Relaxed point defects in SiS2 (P21/c)

Each is one defect in a periodic cell, named by the atoms that it adds and removes. Nearby atoms may have rearranged, and its site needn't be the most stable one. Unless it was free, the lattice is the bulk crystal's, which may come from another functional.

One interstitial Sn atom (S32Si16Sn, charge +2), relaxed in r2SCAN+rVV10:
49
Lattice="4.807 -7.8154 5.6702 4.807 7.8154 5.6702 -2.7689 0 11.3541" pbc="T T T"
S 0.794 1.076 2.807
S 0.014 -0.894 5.645
S 3.34 0.903 5.647
S 3.055 4.903 5.672
S 3.717 -2.78 5.836
Si 5.214 -6.969 6.388
Si 3.415 4.894 7.782
Si 3.486 -2.77 7.997
S 2.67 -4.697 8.407
S -0.559 0.967 8.435
S 5.693 1.135 8.39
S 2.657 3.011 8.446
S 5.424 4.738 8.486
S 2.498 -1.033 8.621
S 5.401 -3.034 8.957
Si 4.669 2.859 9.151
Si 4.597 -5.037 9.253
Si 2.837 6.745 10.56
Si 8.841 -1.168 10.653
Si 2.838 -1.003 10.759
S 5.021 2.87 11.244
S 4.931 -5.089 11.346
S 8.065 0.746 11.262
S 4.85 -0.761 11.416
S 2.037 0.873 11.363
S 1.967 4.947 11.359
S 1.928 -2.803 11.454
S -1.565 -1.018 11.456
Si 3.985 -6.869 11.994
Si 4.059 1.136 12.001
Si 2.235 4.989 13.499
Si 2.099 -2.869 13.578
S 1.279 -4.783 14.104
S 4.426 1.223 14.103
S 1.402 3.108 14.069
S 7.245 -1.158 14.152
S 1.049 -1.124 14.22
S 4.207 4.832 14.219
S 4.062 -3.141 14.449
Si 3.255 -5.114 14.791
Si 3.406 2.936 14.817
Si 1.451 -0.877 16.281
S 3.516 -0.406 16.701
S 3.656 -5.417 16.888
S 6.81 0.773 16.897
S 3.551 3.027 16.945
Si 2.583 1.294 17.663
Sn 3.916 -2.856 17.832
S 5.915 -1.139 19.846

One interstitial Sn atom (S32Si16Sn, charge +4), relaxed in r2SCAN+rVV10:
49
Lattice="4.807 -7.8154 5.6702 4.807 7.8154 5.6702 -2.7689 0 11.3541" pbc="T T T"
Si 0.508 0.857 0.779
S 0.991 1.057 2.826
S -0.173 -0.942 5.622
S 3.75 -2.798 5.726
S 3.385 0.889 5.672
S 3.124 4.976 5.722
Si 5.357 1.275 6.441
Si 3.404 4.911 7.843
Si 3.598 -2.773 7.914
S -0.512 1.002 8.342
S 2.849 -4.699 8.37
S 5.701 1.135 8.502
S 2.651 3.007 8.457
S 5.694 -3.048 8.593
S 2.588 -1.084 8.584
S 5.404 4.767 8.575
Si 4.791 -5.036 9.175
Si 4.642 2.878 9.217
Si 2.866 -1.071 10.745
Si 8.883 -1.084 10.709
S 5.013 -5.065 11.282
S 2.017 0.789 11.314
S 4.928 2.87 11.326
S 1.955 -2.885 11.436
S -1.45 -0.933 11.383
S 4.855 -0.81 11.447
S 8.151 0.83 11.403
S 1.647 4.985 11.497
Si 3.94 -6.82 11.899
Si 4.013 1.083 12.018
Si 2.065 -2.859 13.552
Si 2.063 5.003 13.662
S 4.307 1.176 14.148
S 1.282 -4.765 14.176
S 7.101 -1.194 14.182
S 1.075 -1.068 14.155
S 1.268 3.106 14.213
S 4.081 4.802 14.224
S 4.054 -3.1 14.483
Si 3.289 -5.123 14.723
Si 3.306 2.906 14.855
Si 7.44 -1.009 16.247
Si 1.458 -0.848 16.207
S 3.849 -5.417 16.847
S 3.563 -0.511 16.783
S 6.725 0.886 16.891
S 3.591 2.937 16.991
Sn 3.751 -2.967 17.393
S 5.871 -1.043 19.932

One interstitial Sn atom (S32Si16Sn), loosely relaxed in r2SCAN+rVV10:
49
Lattice="4.807 -7.8154 5.6702 4.807 7.8154 5.6702 -2.7689 0 11.3541" pbc="T T T"
S 0.528 0.753 2.796
Si 4.1 -0.94 5.003
S 3.431 1.022 5.558
S 3.326 4.914 5.723
S 3.04 -2.575 5.764
S -0.102 -0.807 5.76
Si 5.308 -6.849 6.356
Si 3.437 4.994 7.849
Si 3.473 -2.488 7.888
S 5.731 1.36 8.339
S 2.918 -4.521 8.401
S 2.642 3.084 8.423
S -0.695 1.107 8.522
S 2.075 -0.996 8.638
Sn 5.857 -1.604 8.667
S 5.395 4.871 8.681
S 6.465 -3.992 8.755
Si 4.803 -5.119 9.197
Si 4.618 2.954 9.164
Si 2.53 -1.034 10.687
Si 2.737 6.707 10.669
S 8.204 0.66 11.098
S 5.019 2.701 11.243
S 4.613 -0.991 11.282
S 4.828 -5.067 11.351
S -1.298 -0.86 11.449
S 1.963 0.877 11.439
S 1.928 4.869 11.371
S 1.682 -2.81 11.479
Si 4.026 0.973 11.962
Si 3.832 -6.774 12.07
Si 2.431 4.763 13.444
Si 2.014 -2.821 13.588
S 4.573 0.931 14.032
S 1.692 2.874 14.065
S 4.451 4.586 14.093
S 1.159 -4.671 14.221
S 7.169 -1.145 14.227
S 1.116 -1.007 14.245
S 4 -3.094 14.319
Si 3.677 2.717 14.75
Si 3.152 -4.967 14.924
Si 1.577 6.622 16.322
S 3.843 2.789 16.874
S 3.433 -5.029 17.045
S 6.66 0.726 16.992
S 3.368 -0.795 17.1
Si 2.662 1.193 17.591
S 6.304 -1.302 19.856

One interstitial Sn atom (S32Si16Sn, charge -2), loosely relaxed in r2SCAN+rVV10:
49
Lattice="4.807 -7.8154 5.6702 4.807 7.8154 5.6702 -2.7689 0 11.3541" pbc="T T T"
S 0.848 1.135 2.703
Si 3.813 -1.127 5.012
S 3.157 0.758 5.708
S 3.366 4.941 5.698
S 2.859 -2.853 5.787
S -0.138 -0.683 5.782
Si 5.213 0.922 6.337
Si 3.461 -2.806 7.836
Si 3.639 4.866 7.82
S 5.517 -2.99 8.421
S 5.617 0.911 8.447
S 2.804 2.999 8.409
S 2.788 -4.698 8.5
S -0.432 1.289 8.462
S 5.642 4.573 8.466
S 2.508 -1.07 8.609
Si 4.818 -4.871 9.15
Si 4.79 2.722 9.165
Si 2.717 -0.893 10.744
Si 2.681 6.56 10.764
S 8.269 0.714 11.118
S 1.859 0.992 11.142
S 5.457 -4.929 11.182
S 5.115 2.737 11.231
S 2.403 -5.705 11.365
S 1.674 -2.627 11.416
S -1.252 -0.785 11.422
S 2.131 4.574 11.432
S 4.574 -0.667 11.699
Si 4.175 -6.478 11.985
Si 3.754 1.325 12.208
Si 1.986 -2.759 13.519
Si 2.33 4.549 13.553
S 4.013 -2.976 14.167
S 0.941 -1.043 14.238
S 1.371 2.782 14.169
S 4.309 4.253 14.244
S 1.211 -4.604 14.278
S 7.441 -1.275 14.258
Si 3.543 2.21 14.534
Si 3.266 -4.857 14.827
S 4.917 0.641 14.797
Si 1.607 6.646 16.328
S 3.334 2.606 16.849
S 3.523 -4.93 16.949
S 3.015 -1.08 17.114
Sn 5.562 0.327 17.271
Si 2.634 -6.739 17.615
S 6.281 -1.396 19.883

One interstitial Sn atom (S32Si16Sn, charge -1, atomic moments summing to 0.6 μB), relaxed in r2SCAN+rVV10:
49
Lattice="4.807 -7.8154 5.6702 4.807 7.8154 5.6702 -2.7689 0 11.3541" pbc="T T T"
S 0.752 0.934 2.787
Si 4.126 -0.998 4.9
S 3.009 -2.682 5.484
S 3.381 0.877 5.641
S -0.132 -0.833 5.794
S 3.425 4.958 5.808
Si 3.209 -2.505 7.615
Si 3.55 4.995 7.924
S 2.902 -4.578 8.27
S 1.666 -1.191 8.386
S 5.812 1.259 8.384
S -0.687 1.134 8.518
S 2.777 3.078 8.493
S 5.529 4.841 8.689
S 6.3 -3.612 8.928
Si 4.79 -5.004 9.172
Sn 5.019 -1.516 9.209
Si 4.765 2.925 9.236
Si 2.65 -1.294 10.28
Si 2.702 6.686 10.749
S 2.399 0.654 11.171
S 8.323 0.807 11.181
S 4.777 -5.075 11.33
S 5.119 2.764 11.312
S 1.663 -2.886 11.379
S -1.249 -0.805 11.402
S 1.789 4.882 11.418
S 5.585 -0.816 11.708
Si 4.377 0.839 11.975
Si 3.809 -6.787 12.071
Si 2.073 -2.794 13.443
Si 2.128 4.755 13.522
S 1.432 2.806 14.043
S 1.208 -0.964 14.127
S 4.506 0.987 14.121
S 1.229 -4.631 14.164
S 4.059 -3.055 14.211
S 4.128 4.593 14.197
S 7.278 -1.14 14.306
Si 3.422 2.674 14.768
Si 3.215 -4.896 14.885
Si 1.568 6.714 16.381
S 3.658 2.746 16.894
S 3.567 -4.938 17.005
S 3.359 -0.857 17.036
S 6.625 0.716 17.042
Si 2.63 1.061 17.629
Si 2.688 -6.755 17.69
S 6.014 -1.284 19.946

One interstitial Sn atom (S32Si16Sn, charge +1, atomic moments summing to 0.5 μB), relaxed in r2SCAN+rVV10:
49
Lattice="4.807 -7.8154 5.6702 4.807 7.8154 5.6702 -2.7689 0 11.3541" pbc="T T T"
S 0.928 1.144 2.892
Si 4.161 -1.106 4.982
Si 4.204 6.828 5.085
S 3.403 0.794 5.603
S 3.194 -2.837 5.748
S 3.304 5.022 5.733
S 0.091 -0.749 5.774
Si 5.323 -6.748 6.483
Si 3.548 -2.854 7.845
Si 3.631 4.962 7.826
S 2.881 2.958 8.16
S 5.765 0.999 8.414
S 2.776 -4.733 8.499
S -0.563 1.109 8.509
S 5.552 -3.032 8.576
S 2.547 -1.138 8.609
S 5.575 4.688 8.643
Si 4.808 2.741 9.109
Si 4.767 -4.901 9.246
Sn 1.287 3.023 10.454
Si 2.829 -1.296 10.712
Si 2.939 6.941 10.659
S 4.776 2.734 11.245
S 5.094 -4.91 11.362
S 1.788 -3.009 11.385
S 4.83 -0.941 11.42
S 8.141 0.837 11.428
S -1.385 -0.765 11.509
S 1.938 0.487 11.499
S 1.754 5.412 11.566
Si 4.098 -6.655 12.04
Si 3.978 0.908 12.041
Si 1.976 -2.909 13.509
Si 2.184 5.084 13.658
S 1.209 -4.805 14.143
S 4.317 1.092 14.138
S 1.357 3.16 14.091
S 0.997 -1.163 14.244
S 7.375 -1.169 14.248
S 3.99 -3.097 14.269
S 4.181 4.763 14.292
Si 3.347 2.858 14.837
Si 3.202 -4.963 14.876
S 6.95 1.014 16.867
S 3.38 -4.947 17.034
S 3.413 -0.889 17.004
S 3.599 2.767 16.955
Si 2.644 0.992 17.643
S 5.993 -0.992 20.005

One interstitial Sn atom (S32Si16Sn, charge +3, atomic moments summing to 0.7 μB), relaxed in r2SCAN+rVV10:
49
Lattice="4.807 -7.8154 5.6702 4.807 7.8154 5.6702 -2.7689 0 11.3541" pbc="T T T"
S 0.91 1.061 2.816
S -0.07 -0.911 5.612
S 3.355 0.894 5.659
S 3.066 4.948 5.695
S 3.729 -2.793 5.78
Si 5.273 -6.977 6.421
Si 5.345 1.292 6.378
Si 3.386 4.915 7.811
Si 3.553 -2.788 7.956
S 2.768 -4.715 8.384
S -0.521 0.975 8.384
S 5.68 1.151 8.451
S 2.632 3.023 8.458
S 5.391 4.766 8.528
S 2.552 -1.076 8.607
S 5.563 -3.059 8.771
Si 4.703 -5.043 9.212
Si 4.636 2.883 9.184
Si 8.85 -1.123 10.676
Si 2.866 -1.045 10.755
S 4.975 -5.078 11.312
S 2.029 0.821 11.337
S 8.117 0.799 11.332
S 4.958 2.883 11.288
S -1.519 -0.998 11.423
S 4.863 -0.778 11.435
S 1.83 4.975 11.426
S 1.961 -2.851 11.455
Si 3.968 -6.845 11.944
Si 4.034 1.113 12.011
Si 2.095 -2.87 13.577
Si 2.14 5.011 13.583
S 1.294 -4.783 14.147
S 4.358 1.209 14.129
S 1.324 3.119 14.134
S 7.158 -1.156 14.166
S 1.075 -1.101 14.193
S 4.136 4.827 14.227
S 4.071 -3.127 14.48
Si 3.288 -5.13 14.759
Si 3.344 2.931 14.836
Si 7.543 -1.033 16.236
Si 1.456 -0.865 16.252
S 3.537 -0.439 16.753
S 3.791 -5.459 16.861
S 6.767 0.83 16.908
S 3.549 2.999 16.97
Sn 3.83 -2.942 17.562
S 5.873 -1.082 19.885
